Relaxed point defects in BN4S4F3 (P21/c)

Each is one defect in a periodic cell, named by the atoms that it adds and removes. Nearby atoms may have rearranged, and its site needn't be the most stable one. Unless it was free, the lattice is the bulk crystal's, which may come from another functional.

S in place of one F atom (B8F23N32S33, charge +1), loosely relaxed in r2SCAN+rVV10:
96
Lattice="5.9682 0 -10.589 6.8904 -10.1225 -0.0413 -6.8904 -10.1225 0.0413" pbc="T T T"
S 8.807 -6.789 -10.108
S 1.936 -6.646 -10.022
S 1.08 -10.758 -9.932
N 7.649 -5.744 -9.842
N 7.698 -15.707 -9.714
S 8.121 -10.822 -9.653
F 5.973 -8.376 -9.727
F 6.414 -18.417 -9.194
N 2.355 -10.87 -9.016
N -0.279 -10.686 -8.975
N 6.645 -10.558 -8.944
N 9.727 -7.22 -8.936
N 2.904 -7.113 -8.902
S 6.384 -5.578 -8.913
S 6.492 -15.543 -8.707
S 5.831 -11.945 -8.561
B 6.205 -9.102 -8.552
S 5.755 -1.924 -8.569
N 9.257 -10.668 -8.548
F 1.586 -13.587 -8.151
B -0.605 -9.331 -8.245
F 3.925 -3.986 -8.22
F 3.818 -14.17 -8.082
F 8.621 -13.446 -7.982
F 5.05 -9.21 -7.777
F 7.242 -8.484 -7.843
F -1.873 -9.404 -7.705
S 2.686 -10.955 -7.519
S 3.12 -16.956 -7.384
B 2.626 -14.15 -7.376
S 3.314 -6.738 -7.416
N 6.536 -5.672 -7.377
B 2.843 -3.918 -7.337
N 6.735 -15.732 -7.188
N 2.257 -15.601 -6.969
N -0.779 -12.349 -7.041
N 6.087 -12.328 -7.038
S 9.364 -10.533 -7.01
N 2.482 -5.387 -6.934
S 0.73 -9.089 -6.785
N 1.295 -10.701 -6.559
S 0.794 -15.904 -6.241
F 2.733 -13.364 -6.198
F 3.172 -3.195 -6.186
N 8.093 -10.768 -6.102
S 1.072 -5.722 -6.127
S 0.222 -11.861 -5.953
S 6.971 -11.856 -5.858
S 5.886 -8.422 -4.731
S -1.391 -8.089 -4.639
N 4.742 -9.499 -4.507
S 4.893 -14.501 -4.447
N -2.364 -9.313 -4.381
F 3.064 -6.847 -4.382
F 2.716 -16.954 -4.314
S 5.14 -4.363 -4.342
N 3.48 -14.769 -3.622
S 3.468 -9.684 -3.592
N -0.319 -7.72 -3.596
N 3.682 -4.641 -3.607
N 6.761 -7.979 -3.534
S -3.521 -9.68 -3.368
N -0.765 -4.496 -3.404
B 3.054 -16.214 -3.173
N -0.583 -14.601 -3.227
S 2.711 -13.37 -3.179
F 0.866 -10.975 -3.151
B 3.266 -6.104 -3.206
S 2.844 -3.269 -3.202
F -1.283 -11.73 -2.805
F 7.761 -11.111 -2.848
F 5.561 -11.797 -2.743
F -2.759 -6.713 -2.486
F 4.304 -6.7 -2.478
F 2.1 -6.006 -2.453
F 1.977 -16.081 -2.304
B -0.176 -11.097 -2.227
S 0.219 -8.252 -2.197
B 6.624 -11.207 -2.059
N 3.596 -9.576 -2.056
S 0.151 -18.487 -1.985
S -0.519 -4.627 -1.881
N -3.232 -9.594 -1.847
N -0.583 -9.645 -1.787
S -0.412 -14.706 -1.695
N -3.737 -12.999 -1.656
N 3.093 -12.996 -1.689
N 6.218 -9.754 -1.616
F 0.219 -11.816 -1.094
S 4.726 -9.479 -0.939
S -1.96 -9.389 -0.903
N -1.722 -4.434 -0.871
N -1.664 -14.5 -0.751
F -0.013 -1.844 -0.85
S 4.051 -13.484 -0.571
S -2.807 -13.437 -0.496

S in place of one F atom (B8F23N32S33, charge -1), loosely relaxed in r2SCAN+rVV10:
96
Lattice="5.9682 0 -10.589 6.8904 -10.1225 -0.0413 -6.8904 -10.1225 0.0413" pbc="T T T"
S 8.759 -6.778 -10.079
S 1.858 -6.737 -9.992
S 6.084 -18.038 -9.9
N 7.64 -5.693 -9.774
N 7.916 -15.531 -9.719
S 8.116 -10.809 -9.676
F 5.969 -8.364 -9.72
S 1.052 -10.676 -9.65
S 6.519 -15.591 -8.918
N 6.658 -10.546 -8.935
N 2.836 -7.208 -8.881
N 9.709 -7.228 -8.943
N -0.349 -10.456 -8.795
S 6.403 -5.499 -8.806
N 2.289 -10.635 -8.652
N 9.283 -10.671 -8.602
S 5.825 -11.927 -8.54
B 6.217 -9.094 -8.548
S 5.779 -1.741 -8.413
F 3.839 -14.199 -8.269
B -0.701 -8.993 -8.302
F 3.879 -4.071 -8.209
F 1.666 -13.483 -7.994
F 8.637 -13.385 -7.916
F 7.261 -8.467 -7.851
F 5.075 -9.207 -7.766
F -1.903 -9.107 -7.582
S 3.181 -16.95 -7.414
N 6.604 -15.572 -7.376
B 2.765 -14.11 -7.392
F 0.319 -8.537 -7.449
S 3.164 -6.809 -7.37
N 6.612 -5.615 -7.277
B 2.813 -3.98 -7.311
S 2.568 -10.568 -7.127
S 9.427 -10.577 -7.066
N 2.355 -15.574 -6.995
N 6.105 -12.303 -7.028
N -0.76 -12.261 -6.872
N 2.364 -5.419 -6.926
S 0.928 -15.865 -6.204
F 3.103 -13.41 -6.227
S 0.864 -5.633 -6.22
N 1.393 -10.801 -6.093
N 8.166 -10.786 -6.138
F 3.214 -3.286 -6.147
S 7.026 -11.855 -5.869
S 0.226 -11.811 -5.758
S 5.64 -8.464 -4.958
S -1.091 -8.405 -4.706
N 4.556 -9.566 -4.595
F 2.936 -16.979 -4.417
S 5.1 -14.545 -4.376
N -2.211 -9.487 -4.404
F 2.889 -6.864 -4.346
S 5.114 -4.41 -4.331
N 6.673 -8.047 -3.882
N 3.636 -14.799 -3.636
S 3.342 -9.722 -3.59
N -0.151 -7.959 -3.559
N 3.647 -4.682 -3.608
S -3.455 -9.695 -3.455
B 3.196 -16.252 -3.243
N -0.624 -14.675 -3.2
S 2.812 -13.418 -3.229
B 3.21 -6.134 -3.201
N -0.636 -4.548 -3.247
S 2.805 -3.303 -3.243
F 7.768 -11.194 -2.98
F 0.875 -11.105 -2.857
F 5.564 -11.867 -2.838
F -1.317 -11.81 -2.694
F 4.288 -6.759 -2.558
F -2.64 -6.756 -2.522
S 0.19 -18.526 -2.351
F 2.06 -16.148 -2.45
F 2.112 -6.012 -2.348
B 6.622 -11.217 -2.185
N 3.598 -9.601 -2.069
S 0.181 -8.359 -2.063
B -0.244 -11.193 -2.037
N 6.216 -9.735 -1.907
N -3.282 -9.569 -1.921
S -0.511 -14.797 -1.66
N -3.812 -13.017 -1.694
N 3.113 -13.032 -1.721
S -0.489 -4.648 -1.712
N -0.656 -9.731 -1.648
S 4.82 -9.415 -1.062
F 0.034 -11.916 -0.869
S -2.091 -9.426 -0.873
F -0.037 -1.745 -0.923
N -1.794 -14.566 -0.771
N -1.748 -4.446 -0.78
S -2.91 -13.472 -0.518
S 4.013 -13.49 -0.55

F in place of one B atom (B7F25N32S32, charge +1, atomic moments summing to 0.6 μB), loosely relaxed in r2SCAN+rVV10:
96
Lattice="5.9682 0 -10.589 6.8904 -10.1225 -0.0413 -6.8904 -10.1225 0.0413" pbc="T T T"
S 1.874 -6.105 -10.26
S 8.732 -6.807 -10.052
N 7.256 -15.977 -9.901
S 7.871 -10.663 -9.691
N 7.68 -5.665 -9.742
F 5.762 -8.224 -9.642
S 1.033 -11.123 -9.47
N 2.772 -6.855 -9.167
S 6.219 -16.698 -8.977
N -0.428 -11.465 -9.026
F -0.067 -8.19 -8.953
N 6.42 -10.433 -8.919
N 9.622 -7.347 -8.898
S 6.456 -5.392 -8.78
N 9.05 -10.511 -8.632
S 5.675 -11.862 -8.524
B 5.971 -8.986 -8.488
N 2.076 -10.683 -8.421
F 3.906 -14.442 -8.323
F 8.746 -13.388 -8.295
F 1.802 -13.528 -7.958
S -1.41 -11.523 -7.805
F 3.965 -4.085 -7.82
F 4.794 -9.107 -7.742
F 6.995 -8.392 -7.741
S 2.94 -6.61 -7.622
S 3.069 -17.095 -7.352
N 6.398 -16.382 -7.442
B 2.887 -14.243 -7.401
F -1.337 -9.937 -7.298
B 2.68 -3.884 -7.328
N 6.626 -5.523 -7.246
S 9.223 -10.406 -7.094
N 2.047 -5.369 -7.077
N 2.367 -15.652 -6.954
N 6.012 -12.248 -7.026
F 2.031 -7.809 -6.99
S 2.519 -10.611 -6.913
N -0.838 -12.259 -6.543
S 0.483 -5.395 -6.513
F 3.331 -13.539 -6.279
S 0.922 -15.832 -6.16
N 7.997 -10.645 -6.14
F 2.672 -3.208 -6.119
S 6.911 -11.764 -5.861
N 1.579 -11.295 -5.861
S 0.359 -12.17 -5.53
S 5.729 -8.553 -4.75
S -0.937 -8.406 -4.637
F 3.118 -16.972 -4.429
S 5.133 -14.512 -4.365
N -2.053 -9.512 -4.419
F 2.695 -6.776 -4.409
S 4.966 -4.409 -4.432
N 4.438 -9.297 -4.293
N 6.835 -8.116 -3.666
N 3.689 -14.777 -3.59
S -3.36 -9.724 -3.555
N 3.555 -4.666 -3.611
N -0.69 -14.593 -3.385
N -0.076 -7.939 -3.439
N -0.565 -4.589 -3.285
B 3.248 -16.244 -3.239
S 2.884 -13.391 -3.174
F 7.864 -10.974 -3.151
S 3.349 -9.576 -3.199
B 3.126 -6.133 -3.246
S 2.778 -3.278 -3.147
F 5.707 -11.751 -2.893
F 0.865 -11.037 -2.844
F -1.309 -11.787 -2.689
F 4.25 -6.795 -2.729
F 2.033 -16.154 -2.561
F -2.656 -6.726 -2.406
F 2.113 -6.052 -2.291
S 0.373 -18.586 -2.194
B 6.827 -11.219 -2.247
B -0.248 -11.171 -2.012
N -3.286 -9.607 -2.011
S -0.422 -14.684 -1.867
S 0.151 -8.331 -1.922
S -0.36 -4.691 -1.756
N 3.28 -12.93 -1.708
N 3.753 -9.641 -1.693
N -3.741 -13.063 -1.602
N 6.434 -9.804 -1.638
N -0.681 -9.727 -1.572
F -0.408 -17.53 -1.186
F 0.342 -1.944 -1.186
N -1.633 -14.587 -0.856
F 0.056 -11.922 -0.872
S -2.168 -9.464 -0.886
S 5.04 -9.708 -0.766
N -1.562 -4.355 -0.787
S 4.27 -13.324 -0.584
S -2.771 -13.549 -0.495

F in place of one N atom (B8F25N31S32, charge +2), loosely relaxed in r2SCAN+rVV10:
96
Lattice="5.9682 0 -10.589 6.8904 -10.1225 -0.0413 -6.8904 -10.1225 0.0413" pbc="T T T"
S 1.933 -6.809 -9.999
S 8.837 -6.759 -10.028
F 5.794 -8.409 -9.826
N 7.685 -5.707 -9.752
N 7.61 -15.955 -9.71
S 7.957 -10.882 -9.72
S 1.116 -10.822 -9.672
F 5.698 -18.483 -9.51
N 6.519 -10.555 -8.959
N -0.309 -10.544 -8.874
N 9.737 -7.241 -8.861
S 6.382 -15.734 -8.787
N 2.86 -7.257 -8.835
S 6.44 -5.51 -8.801
N 9.15 -10.743 -8.676
N 2.318 -10.7 -8.638
B 6.119 -9.071 -8.62
S 5.74 -1.806 -8.531
S 5.712 -11.912 -8.449
B -0.719 -9.113 -8.396
F 3.936 -14.283 -8.091
F 3.792 -4.175 -8.092
F 8.469 -13.66 -8.027
F 1.747 -13.538 -8.034
F 7.21 -8.43 -8.032
F 0.449 -8.449 -7.899
F 5.021 -9.111 -7.763
F -1.656 -9.239 -7.382
S 3.132 -16.999 -7.304
B 2.783 -14.153 -7.315
S 3.198 -6.892 -7.346
N 6.596 -5.627 -7.265
B 2.672 -4.053 -7.299
N 6.519 -15.893 -7.246
S 9.377 -10.562 -7.158
S 2.502 -10.621 -7.1
N -0.814 -12.352 -7.007
N 2.34 -15.601 -6.897
N 6.076 -12.238 -6.942
N 2.276 -5.603 -6.882
S 0.882 -15.865 -6.156
F 3.026 -13.404 -6.154
N 1.225 -10.785 -6.167
N 8.166 -10.702 -6.142
S 0.823 -5.775 -6.149
F 2.884 -3.353 -6.127
S 0.14 -11.917 -5.866
S 7.015 -11.749 -5.812
S 0.291 -8.15 -5.282
S 5.938 -8.35 -4.729
F -2.541 -9.497 -4.469
N 4.814 -9.447 -4.525
F 2.833 -6.801 -4.369
S 5.005 -4.354 -4.372
F 2.912 -17.062 -4.27
S 5.107 -14.525 -4.341
N 0.189 -8.073 -3.786
S 3.518 -9.717 -3.663
N 3.667 -14.851 -3.593
N 3.59 -4.646 -3.554
N 6.784 -7.89 -3.514
S -3.758 -9.604 -3.433
N -0.661 -14.596 -3.322
B 3.29 -16.301 -3.15
S 2.806 -13.478 -3.216
B 3.18 -6.108 -3.183
N -0.602 -4.487 -3.23
F 0.903 -10.93 -3.127
S 2.798 -3.269 -3.077
F -1.298 -11.619 -2.965
F 5.614 -11.771 -2.764
F 7.79 -10.991 -2.844
F 4.261 -6.757 -2.592
F -2.469 -6.796 -2.536
B -0.198 -11.079 -2.309
F 2.074 -6.045 -2.334
F 2.25 -16.211 -2.228
S 0.136 -8.163 -2.246
B 6.637 -11.135 -2.058
N 3.571 -9.591 -2.118
S 0.106 -18.416 -1.951
N -3.242 -9.566 -2.037
N -0.631 -9.574 -1.855
S -0.4 -14.736 -1.804
N 3.093 -13.06 -1.718
N 6.173 -9.692 -1.654
S -0.444 -4.568 -1.69
N -3.682 -13.013 -1.551
F 0.067 -11.784 -1.145
S -2.046 -9.466 -0.999
S 4.677 -9.446 -0.98
F 0.023 -1.748 -0.857
N -1.588 -14.555 -0.775
N -1.715 -4.41 -0.765
S 4.022 -13.474 -0.546
S -2.712 -13.488 -0.437

F in place of one N atom (B8F25N31S32, charge -2), loosely relaxed in r2SCAN+rVV10:
96
Lattice="5.9682 0 -10.589 6.8904 -10.1225 -0.0413 -6.8904 -10.1225 0.0413" pbc="T T T"
S 1.998 -6.763 -10.041
S 8.879 -6.721 -10.018
N 7.728 -15.841 -9.791
F 5.875 -18.451 -9.746
S 8.062 -10.766 -9.676
S 1.197 -10.748 -9.675
N 7.729 -5.666 -9.744
F 5.865 -8.316 -9.645
S 6.467 -15.634 -8.869
N -0.266 -10.498 -8.928
N 6.619 -10.495 -8.903
N 2.897 -7.235 -8.868
N 9.782 -7.198 -8.849
S 6.467 -5.449 -8.823
N 2.373 -10.63 -8.592
N 9.24 -10.635 -8.611
S 5.768 -11.869 -8.539
B -0.701 -9.051 -8.539
B 6.195 -9.038 -8.501
S 5.799 -1.741 -8.487
F 3.846 -14.227 -8.213
F 8.582 -13.52 -8.053
F 3.879 -4.12 -8.144
F 1.681 -13.475 -7.939
F 0.371 -8.403 -7.908
F 7.285 -8.412 -7.87
F -1.809 -9.14 -7.697
F 5.114 -9.151 -7.627
S 3.165 -6.857 -7.351
S 3.17 -16.941 -7.289
N 6.592 -15.745 -7.331
B 2.774 -14.102 -7.33
N 6.604 -5.553 -7.285
B 2.749 -4.026 -7.335
S 2.521 -10.499 -7.058
S 9.391 -10.549 -7.072
N 6.07 -12.302 -7.042
N 2.32 -5.483 -6.952
N 2.344 -15.552 -6.9
N -0.838 -12.119 -6.885
S 0.879 -15.801 -6.161
F 3.132 -13.372 -6.191
N 8.12 -10.781 -6.161
S 0.864 -5.773 -6.208
F 3.012 -3.306 -6.164
N 1.289 -10.627 -6.099
S 7.008 -11.867 -5.885
S 0.023 -11.521 -5.738
S 5.864 -8.435 -4.779
S -1.003 -8.564 -4.717
F -2.721 -10.926 -4.594
N 4.703 -9.477 -4.488
S 5.087 -14.594 -4.363
F 2.752 -16.896 -4.301
F 2.898 -6.835 -4.338
S 5.11 -4.376 -4.346
S -3.273 -9.458 -3.879
N 3.612 -14.751 -3.608
N 6.813 -8.003 -3.628
N -0.132 -7.889 -3.594
N 3.66 -4.663 -3.594
S 3.46 -9.666 -3.531
N -0.632 -4.7 -3.257
B 3.143 -16.178 -3.161
N -0.606 -14.653 -3.237
S 2.84 -13.346 -3.195
B 3.246 -6.117 -3.185
S 2.787 -3.301 -3.215
F 7.783 -11.129 -3.03
F 0.908 -11.072 -2.885
F 5.603 -11.836 -2.807
F -1.203 -11.961 -2.606
F 4.347 -6.751 -2.586
F -2.681 -6.699 -2.499
N -3.374 -9.504 -2.376
F 2.067 -16.022 -2.285
F 2.182 -6.014 -2.297
B 6.699 -11.239 -2.167
S 0.246 -18.53 -2.091
S 0.141 -8.356 -2.083
B -0.202 -11.163 -2.035
N 3.66 -9.59 -2
N -0.761 -9.738 -1.772
S -0.468 -14.724 -1.697
N -3.805 -13.002 -1.679
N 3.171 -12.981 -1.678
N 6.296 -9.781 -1.729
S -0.486 -4.825 -1.716
S -2.294 -9.604 -1.119
S 4.856 -9.498 -0.952
F 0.117 -1.861 -0.983
N -1.727 -14.48 -0.776
F 0.189 -11.796 -0.83
N -1.719 -4.488 -0.777
S 4.095 -13.491 -0.541
S -2.863 -13.4 -0.519

F in place of one N atom (B8F25N31S32, charge +1, atomic moments summing to 0.7 μB), loosely relaxed in r2SCAN+rVV10:
96
Lattice="5.9682 0 -10.589 6.8904 -10.1225 -0.0413 -6.8904 -10.1225 0.0413" pbc="T T T"
S 1.938 -6.811 -9.988
S 8.823 -6.774 -10.042
N 7.663 -15.886 -9.792
F 5.75 -8.389 -9.757
S 1.102 -10.826 -9.668
S 7.978 -10.822 -9.733
N 7.674 -5.723 -9.749
F 5.735 -18.512 -9.545
N 6.535 -10.537 -8.966
S 6.403 -15.661 -8.869
N -0.312 -10.558 -8.851
N 9.741 -7.251 -8.887
N 2.843 -7.231 -8.802
S 6.431 -5.523 -8.791
N 2.326 -10.712 -8.654
N 9.167 -10.671 -8.686
B 6.113 -9.074 -8.578
S 5.741 -11.917 -8.498
S 5.751 -1.824 -8.509
B -0.73 -9.116 -8.393
F 3.863 -4.091 -8.175
F 3.91 -14.27 -8.148
F 8.564 -13.489 -8.1
F 1.724 -13.543 -8.021
F 7.211 -8.427 -8.003
F 0.394 -8.472 -7.835
F 5.046 -9.157 -7.693
F -1.728 -9.253 -7.436
B 2.738 -3.964 -7.371
S 3.164 -17.001 -7.338
N 6.564 -15.706 -7.333
B 2.783 -14.16 -7.337
S 3.133 -6.815 -7.302
N 6.609 -5.644 -7.259
S 9.373 -10.527 -7.162
S 2.539 -10.642 -7.122
N -0.789 -12.369 -6.984
N 6.088 -12.265 -6.992
N 2.355 -15.614 -6.925
N 2.306 -5.422 -6.946
S 0.908 -15.889 -6.167
F 3.052 -13.424 -6.174
N 1.297 -10.843 -6.161
N 8.148 -10.701 -6.17
S 0.839 -5.613 -6.21
F 3.003 -3.221 -6.213
S 0.185 -11.938 -5.859
S 7.022 -11.783 -5.857
S 0.139 -8.401 -4.965
S 5.889 -8.37 -4.754
N 4.766 -9.461 -4.521
F -2.555 -9.574 -4.442
F 2.869 -6.804 -4.358
S 5.027 -4.346 -4.402
F 2.948 -17.061 -4.341
S 5.134 -14.532 -4.35
N 3.688 -14.863 -3.611
S 3.481 -9.705 -3.636
N 6.76 -7.913 -3.556
N 3.606 -4.635 -3.595
N 0.333 -8.011 -3.518
S -3.803 -9.641 -3.433
N -0.651 -14.594 -3.336
B 3.31 -16.324 -3.199
S 2.819 -13.5 -3.221
B 3.203 -6.096 -3.192
N -0.589 -4.497 -3.227
S 2.802 -3.261 -3.136
F 0.839 -10.948 -3.023
F -1.351 -11.674 -2.876
F 7.759 -11.025 -2.873
F 5.576 -11.77 -2.779
F -2.457 -6.826 -2.586
F 4.295 -6.724 -2.587
F 2.252 -16.249 -2.297
F 2.118 -6.009 -2.32
B -0.267 -11.112 -2.205
B 6.611 -11.148 -2.078
N 3.564 -9.576 -2.095
S 0.112 -18.428 -1.993
N -3.322 -9.574 -2.022
S 0.204 -8.282 -2.001
S -0.419 -14.741 -1.813
N 3.099 -13.084 -1.719
N 6.172 -9.695 -1.677
N -0.734 -9.643 -1.73
S -0.44 -4.6 -1.688
N -3.714 -13.013 -1.596
F 0.021 -11.85 -1.062
S 4.692 -9.43 -0.979
S -2.164 -9.501 -0.943
F -0.01 -1.757 -0.875
N -1.633 -14.567 -0.814
N -1.715 -4.44 -0.768
S -2.758 -13.505 -0.476
S 4.021 -13.508 -0.546

F in place of one N atom (B8F25N31S32, charge -1, atomic moments summing to 0.6 μB), loosely relaxed in r2SCAN+rVV10:
96
Lattice="5.9682 0 -10.589 6.8904 -10.1225 -0.0413 -6.8904 -10.1225 0.0413" pbc="T T T"
S 1.974 -6.786 -10.023
S 8.848 -6.751 -10.033
N 7.736 -15.83 -9.778
N 7.721 -5.672 -9.758
F 5.895 -18.444 -9.719
S 1.176 -10.772 -9.675
S 8.053 -10.78 -9.69
F 5.865 -8.321 -9.651
S 6.473 -15.62 -8.854
N -0.274 -10.5 -8.911
N 6.617 -10.501 -8.91
N 2.883 -7.243 -8.855
N 9.766 -7.205 -8.871
S 6.46 -5.473 -8.828
N 2.356 -10.652 -8.608
N 9.232 -10.655 -8.626
S 5.777 -11.879 -8.538
B -0.701 -9.046 -8.511
B 6.192 -9.044 -8.506
S 5.808 -1.75 -8.483
F 3.844 -14.214 -8.219
F 8.588 -13.517 -8.052
F 3.886 -4.114 -8.147
F 1.671 -13.477 -7.954
F 0.373 -8.419 -7.866
F 7.282 -8.42 -7.874
F -1.814 -9.145 -7.68
F 5.108 -9.158 -7.636
S 3.179 -16.935 -7.323
N 6.606 -15.747 -7.318
B 2.767 -14.098 -7.343
S 3.173 -6.852 -7.347
N 6.613 -5.584 -7.293
B 2.759 -4.017 -7.335
S 9.398 -10.565 -7.089
S 2.536 -10.522 -7.079
N 6.081 -12.299 -7.039
N 2.348 -15.556 -6.925
N -0.798 -12.174 -6.907
N 2.335 -5.477 -6.947
S 0.893 -15.834 -6.179
F 3.111 -13.375 -6.196
N 8.132 -10.773 -6.168
S 0.882 -5.78 -6.204
F 3.026 -3.295 -6.166
N 1.303 -10.663 -6.111
S 7.016 -11.857 -5.883
S 0.102 -11.638 -5.763
S 5.823 -8.419 -4.789
S -1.102 -8.495 -4.693
F -2.687 -10.896 -4.583
N 4.688 -9.487 -4.49
S 5.077 -14.528 -4.352
F 2.782 -16.883 -4.289
F 2.89 -6.844 -4.338
S 5.103 -4.394 -4.349
S -3.27 -9.453 -3.863
N 3.614 -14.728 -3.597
N 6.776 -7.983 -3.646
N -0.152 -7.917 -3.577
N 3.653 -4.671 -3.597
S 3.451 -9.677 -3.522
N -0.636 -4.588 -3.253
N -0.611 -14.66 -3.242
S 2.835 -13.326 -3.186
B 3.229 -6.123 -3.185
S 2.803 -3.294 -3.219
B 3.162 -16.165 -3.148
F 7.787 -11.117 -3.025
F 0.897 -11.097 -2.895
F 5.605 -11.821 -2.792
F -1.212 -11.984 -2.611
F 4.322 -6.756 -2.571
F -2.652 -6.668 -2.486
N -3.36 -9.495 -2.362
F 2.085 -16.012 -2.274
F 2.154 -6.008 -2.31
B 6.704 -11.217 -2.163
S 0.235 -18.504 -2.115
S 0.144 -8.389 -2.076
B -0.208 -11.193 -2.039
N 3.667 -9.585 -1.995
N -0.768 -9.765 -1.771
S -0.466 -14.739 -1.703
N -3.788 -13.009 -1.682
N 3.169 -12.959 -1.678
N 6.3 -9.758 -1.736
S -0.477 -4.721 -1.721
S -2.288 -9.614 -1.103
S 4.865 -9.473 -0.953
F 0.122 -1.828 -0.968
N -1.727 -14.509 -0.781
F 0.186 -11.827 -0.837
N -1.718 -4.45 -0.774
S 4.087 -13.456 -0.533
S -2.853 -13.418 -0.52

F in place of one S atom (B8F25N32S31, charge +1), loosely relaxed in r2SCAN+rVV10:
96
Lattice="5.9682 0 -10.589 6.8904 -10.1225 -0.0413 -6.8904 -10.1225 0.0413" pbc="T T T"
S 8.829 -6.723 -10.128
S 1.988 -6.835 -9.968
N 7.786 -15.816 -9.802
N 7.703 -5.651 -9.803
F 5.997 -18.445 -9.671
S 1.183 -10.827 -9.666
S 8.041 -10.797 -9.719
F 5.892 -8.322 -9.698
N 9.764 -7.224 -8.995
S 6.489 -15.584 -8.927
N -0.246 -10.531 -8.883
N 6.612 -10.505 -8.935
N 2.879 -7.27 -8.779
S 6.484 -5.473 -8.801
N 9.248 -10.667 -8.688
N 2.39 -10.726 -8.632
S 5.798 -11.874 -8.474
B -0.648 -9.068 -8.47
B 6.216 -9.033 -8.533
S 5.821 -1.779 -8.486
F 3.855 -14.353 -8.429
F 3.859 -4.19 -8.268
F 8.596 -13.509 -8.114
F 1.777 -13.505 -7.874
F 7.323 -8.423 -7.929
F 0.413 -8.474 -7.773
F -1.786 -9.165 -7.674
F 5.136 -9.114 -7.662
S 3.238 -17.015 -7.451
N 6.583 -15.682 -7.38
B 2.914 -14.184 -7.41
B 2.766 -4.012 -7.408
S 3.145 -6.848 -7.279
N 6.711 -5.655 -7.283
S 9.476 -10.525 -7.165
S 2.607 -10.626 -7.103
N 2.459 -15.634 -6.968
N -0.726 -12.306 -6.953
N 6.176 -12.251 -6.985
N 2.313 -5.445 -6.945
F 3.464 -13.501 -6.327
F 3.113 -3.251 -6.29
S 1.012 -15.925 -6.21
N 8.259 -10.719 -6.173
S 0.83 -5.672 -6.239
N 1.389 -10.833 -6.119
S 7.137 -11.795 -5.86
S 0.24 -11.881 -5.818
S -1.097 -8.451 -4.783
S 5.824 -8.386 -4.743
N -2.208 -9.534 -4.479
N 4.662 -9.434 -4.508
S 4.966 -4.383 -4.477
F 2.86 -6.841 -4.414
F 2.907 -17.078 -4.247
F 2.1 -14.273 -4.139
N 3.532 -4.638 -3.676
N 3.274 -14.808 -3.578
S 3.418 -9.665 -3.565
N -0.18 -7.952 -3.632
N 6.714 -7.935 -3.556
S -3.433 -9.766 -3.504
N -0.727 -14.64 -3.405
S 4.235 -13.547 -3.274
B 3.129 -6.102 -3.257
N 5.662 -14.37 -3.217
S 2.723 -3.27 -3.216
B 3.078 -16.335 -3.1
F 5.734 -11.624 -3.013
F 0.919 -11.087 -2.925
F -1.274 -11.792 -2.75
F 4.188 -6.701 -2.572
F 1.025 -0.885 -2.635
F 1.994 -5.994 -2.451
F -2.644 -6.538 -2.378
F 1.978 -16.357 -2.271
B -0.189 -11.187 -2.098
B 6.673 -11.112 -2.08
S 0.19 -8.335 -2.138
S 0.109 -18.419 -2
N -3.234 -9.589 -1.979
N 3.582 -9.581 -2.026
S -0.495 -14.736 -1.879
S -0.538 -4.735 -1.852
N 3.748 -13.112 -1.709
N -3.799 -13.014 -1.678
N -0.61 -9.711 -1.688
N 6.21 -9.698 -1.638
N -1.707 -14.528 -0.888
F 0.087 -11.903 -0.929
S 4.731 -9.463 -0.931
S -2.056 -9.445 -0.923
F -0.206 -1.855 -0.937
S -2.828 -13.465 -0.559
N -1.321 -4.507 -0.503
S 4.21 -13.809 -0.396
